Relaxed structures: Pnma SrY2O4(100) on P3121 BiPO4(0001)

2 cells of SrY2O4(100) on 2 of BiPO4(0001), with [010] along [1-210]; the film is strained by +2.1% and +1.3% in the plane and −1.2% along its normal. The learned potential PET-MAD placed the film on the substrate, for up to three pairs of terminations. DFT then relaxed up to 6 Å on each side of the interface, with the rest of the substrate held and the rest of the film rigid, and the same atoms of each slab alone.

The interface (18 Bi, 136 O, 18 P, 16 Sr and 32 Y atoms), relaxed in r2SCAN+rVV10:
220
Lattice="3.4763 6.0212 0 -10.429 6.0212 0 0 0 51.84" pbc="T T F"
O -3.018 3.397 6.544
O -0.487 3.239 6.556
Bi 1.585 2.76 6.734
O -6.991 9.986 6.743
O -4.482 10.322 6.787
P -1.828 3.402 7.402
P -5.702 9.85 7.594
O -1.625 4.7 8.287
O -5.623 8.475 8.263
O -1.831 2.278 8.514
Bi -7.048 5.591 8.473
O 1.297 3.933 8.613
Bi -0.023 6.124 8.588
O -8.635 7.624 8.608
O -5.782 3.879 8.696
O -1.61 7.516 8.731
O -5.649 10.855 8.823
P 1.505 2.762 9.626
P -1.978 8.721 9.6
O 0.306 2.481 10.511
O -3.161 8.364 10.515
O -4.311 3.035 10.591
Bi -1.863 3.18 10.595
O -0.395 5.379 10.636
O -7.774 9.045 10.579
Bi -5.293 9.07 10.636
O -7.43 5.238 10.717
O -5.662 6.908 10.835
O 1.341 7.026 10.917
P -6.531 6.011 11.716
P 0.468 6.074 11.74
O -5.664 5.075 12.568
O 1.289 5.074 12.568
Bi 1.666 2.886 12.8
O -0.865 3.001 12.847
O -7.398 6.772 12.754
O -0.445 6.772 12.754
Bi -1.81 8.907 12.8
O -4.341 9.022 12.847
O -3.203 3.653 13.033
O -6.679 9.675 13.033
P -1.949 3.376 13.875
P -5.425 9.397 13.875
O -1.563 4.6 14.716
O -5.039 10.621 14.716
O -2.166 2.25 14.902
Bi -6.809 6.021 14.949
Bi 0.144 6.021 14.949
O -5.643 8.271 14.902
O -5.643 3.772 14.995
O 1.31 3.772 14.995
O -8.515 7.442 15.181
O -1.563 7.442 15.181
P 1.527 2.646 16.022
P -1.949 8.667 16.022
O 0.274 2.368 16.864
O -3.203 8.389 16.864
O -4.341 3.02 17.05
O -7.818 9.041 17.05
Bi -1.81 3.135 17.096
O -7.398 5.27 17.143
O -0.445 5.27 17.143
Bi -5.287 9.157 17.096
O -5.664 6.968 17.328
O 1.289 6.968 17.328
P -6.531 6.021 18.17
P 0.421 6.021 18.17
O -5.664 5.075 19.012
O 1.289 5.074 19.012
Bi 1.666 2.886 19.244
O -7.398 6.772 19.198
O -0.445 6.772 19.198
Bi -1.81 8.907 19.244
O -0.865 3.001 19.291
O -4.341 9.022 19.291
O -3.203 3.653 19.477
O -6.679 9.675 19.477
P -1.937 3.401 20.347
P -5.446 9.312 20.309
O -1.588 4.697 21.087
O -5.635 8.057 21.225
Bi -6.865 5.917 21.333
Bi 0.065 6.123 21.337
O -5.098 10.403 21.337
O -2.089 2.286 21.39
O -1.484 7.678 21.376
O -5.602 3.928 21.543
O -8.501 7.478 21.518
O 1.11 3.734 21.552
P -8.836 8.635 22.474
P -1.792 8.753 22.479
O -3.081 8.318 23.235
O -5.532 6.396 23.334
Bi -5.232 8.663 23.332
O -7.62 9.084 23.317
O -0.929 6.136 23.414
O 0.498 2.162 23.497
O -4.17 2.974 23.485
Bi -1.564 3.011 23.827
O 1.482 6.723 23.948
O -7.91 6.011 23.982
P 0.158 6.098 24.476
P -6.503 6.145 24.57
O 0.286 4.621 24.866
O -6.207 7.513 25.303
Sr -10.18 6.273 25.362
O -6.195 4.966 25.471
Sr -8.361 9.201 25.74
O -0.294 6.86 25.758
O -1.015 2.626 25.889
Bi -2.295 7.974 26.139
O 1.852 5.576 26.796
O -6.175 10.045 26.821
O -8.287 7.013 26.967
Y -0.443 4.8 27.296
Y -7.601 4.898 27.435
O -2.462 6.186 27.365
Y -2.215 1.655 27.471
O -4.385 2.787 27.497
Y -5.809 7.86 27.528
O -3.735 8.665 27.849
O -5.726 5.798 28.238
O 1.048 3.647 28.434
O -1.889 3.658 28.697
Y -3.852 4.71 28.691
Y -7.468 10.824 28.714
O -0.612 0.981 28.813
O -0.082 6.419 28.955
Y -8.995 7.621 29.034
Y -1.93 7.578 29.221
O -8.54 5.316 29.401
O -6.767 8.432 29.389
O -5.275 3.543 30.247
O -3.59 6.504 30.242
Sr -0.228 4.501 30.633
Sr -4.658 9.176 30.643
Sr -6.241 6.055 30.67
Sr -1.943 1.55 30.758
O 2.487 5.004 30.999
O 0.785 2.024 31.129
O -2.466 3.872 31.875
O -0.727 6.882 31.875
Y -9.885 6.158 32.346
Y -8.147 9.169 32.346
Y -4.685 3.156 32.394
O -7.921 5.012 32.414
Y -2.947 6.167 32.394
O -6.183 8.023 32.414
O -4.903 5.287 33.005
O -3.165 8.297 33.005
O -1.259 1.167 33.27
O 0.479 4.178 33.27
Y -1.481 3.3 33.878
Y -6.705 6.322 33.928
Y 0.257 6.31 33.878
O -8.67 7.465 33.86
Y -4.967 9.333 33.928
O -6.932 10.476 33.86
O -3.7 2.583 34.399
O -1.962 5.593 34.399
O -6.899 4.422 35.236
O -5.161 7.433 35.236
Sr 0.137 0.347 35.632
Sr 1.875 3.357 35.632
Sr -4.208 4.862 35.597
Sr -2.469 7.873 35.597
O -0.816 2.918 35.991
O 0.923 5.928 35.991
O -8.047 7.1 36.829
O -6.309 10.111 36.829
Y -2.361 1.806 37.3
Y -7.566 4.807 37.349
Y -0.623 4.817 37.3
Y -5.827 7.818 37.349
O -4.326 2.951 37.367
O -2.588 5.961 37.367
O -5.605 5.684 37.956
O -3.867 8.695 37.956
O -0.56 0.775 38.223
O 1.178 3.785 38.223
O -1.839 3.508 38.813
O -0.101 6.519 38.813
Y -9.03 7.675 38.834
Y -7.292 10.686 38.834
Y -3.803 4.651 38.881
Y -2.065 7.662 38.881
O -8.55 5.378 39.352
O -6.812 8.389 39.352
O -5.329 3.523 40.178
O -3.59 6.534 40.178
Sr -1.869 1.525 40.56
Sr -0.131 4.536 40.56
Sr -6.377 6.128 40.576
Sr -4.638 9.139 40.576
O 0.699 2.051 40.948
O 2.437 5.061 40.948
O -2.474 3.881 41.82
O -0.735 6.892 41.82
Y -4.731 3.176 42.256
O -7.895 5.005 42.327
Y -2.992 6.187 42.256
O -6.157 8.015 42.327
Y -9.913 6.171 42.462
Y -8.175 9.181 42.462
O -4.882 5.271 42.868
O -3.143 8.281 42.868
O -1.41 1.261 43.108
O 0.328 4.271 43.108
Y -1.548 3.346 43.679
Y 0.19 6.356 43.679
O -8.605 7.423 43.704
O -6.867 10.433 43.704
Y -6.736 6.344 43.864
Y -4.998 9.355 43.864
O -3.735 2.604 44.401
O -1.997 5.615 44.401
O -6.697 4.312 45.066
O -4.959 7.323 45.066
Sr -4.351 4.961 45.298
Sr -2.613 7.972 45.298

The strained slab of Pnma SrY2O4(100) alone (64 O, 16 Sr and 32 Y atoms), relaxed in r2SCAN+rVV10:
112
Lattice="3.4763 6.0212 0 -10.429 6.0212 0 0 0 33.6" pbc="T T F"
Sr -0.001 0.468 7.151
Sr 1.737 3.479 7.151
O -0.62 2.831 7.346
O 1.118 5.842 7.346
O -8.074 7.135 8.008
O -6.336 10.146 8.008
Y -2.393 1.847 8.568
Y -0.655 4.857 8.568
O -4.262 2.926 8.703
Y -7.626 4.869 8.746
O -2.524 5.936 8.703
Y -5.888 7.879 8.746
O -5.751 5.793 9.298
O -4.013 8.804 9.298
O -0.523 0.768 9.538
O 1.215 3.779 9.538
Y -3.829 4.683 9.953
Y -2.091 7.693 9.953
O -1.81 3.517 10.087
O -0.072 6.527 10.087
Y -9.064 7.707 10.171
Y -7.326 10.717 10.171
O -8.556 5.407 10.595
O -6.818 8.417 10.595
O -5.388 3.576 11.461
O -3.65 6.587 11.461
Sr -2.026 1.631 11.857
Sr -0.288 4.641 11.857
Sr -6.21 6.058 11.872
Sr -4.472 9.069 11.872
O 0.748 2.043 12.228
O 2.486 5.053 12.228
O -2.47 3.893 13.061
O -0.732 6.903 13.061
Y -9.889 6.179 13.532
Y -8.151 9.19 13.532
Y -4.69 3.177 13.58
O -7.926 5.033 13.6
Y -2.952 6.187 13.58
O -6.188 8.044 13.6
O -4.908 5.307 14.191
O -3.17 8.318 14.191
O -1.264 1.188 14.456
O 0.474 4.198 14.456
O -8.675 7.486 15.046
O -6.937 10.497 15.046
Y -1.486 3.32 15.065
Y -6.71 6.343 15.114
Y 0.253 6.331 15.065
Y -4.972 9.354 15.114
O -3.704 2.603 15.585
O -1.966 5.614 15.585
O -6.904 4.443 16.422
O -5.165 7.454 16.422
Sr 0.133 0.367 16.818
Sr 1.871 3.378 16.818
Sr -4.212 4.883 16.783
Sr -2.474 7.894 16.783
O -0.82 2.938 17.177
O 0.918 5.949 17.177
O -8.052 7.121 18.015
O -6.314 10.132 18.015
Y -2.366 1.827 18.486
Y -7.57 4.828 18.535
Y -0.627 4.837 18.486
Y -5.832 7.839 18.535
O -4.331 2.971 18.553
O -2.592 5.982 18.553
O -5.61 5.705 19.142
O -3.872 8.715 19.142
O -0.564 0.796 19.409
O 1.174 3.806 19.409
O -1.844 3.529 19.999
O -0.106 6.539 19.999
Y -9.035 7.696 20.02
Y -7.296 10.707 20.02
Y -3.808 4.672 20.067
Y -2.07 7.682 20.067
O -8.554 5.399 20.538
O -6.816 8.409 20.538
O -5.333 3.544 21.365
O -3.595 6.555 21.365
Sr -1.874 1.546 21.746
Sr -0.136 4.557 21.746
Sr -6.381 6.149 21.762
Sr -4.643 9.159 21.762
O 0.695 2.071 22.134
O 2.433 5.082 22.134
O -2.478 3.902 23.006
O -0.74 6.913 23.006
Y -4.735 3.197 23.442
Y -2.997 6.208 23.442
O -7.9 5.025 23.513
O -6.162 8.036 23.513
Y -9.917 6.191 23.648
Y -8.179 9.202 23.648
O -4.886 5.291 24.054
O -3.148 8.302 24.054
O -1.414 1.281 24.294
O 0.324 4.292 24.294
Y -1.553 3.367 24.866
Y 0.186 6.377 24.866
O -8.609 7.443 24.89
O -6.871 10.454 24.89
Y -6.741 6.365 25.05
Y -5.003 9.375 25.05
O -3.74 2.625 25.587
O -2.002 5.636 25.587
O -6.702 4.333 26.252
O -4.964 7.343 26.252
Sr -4.356 4.982 26.484
Sr -2.618 7.993 26.484
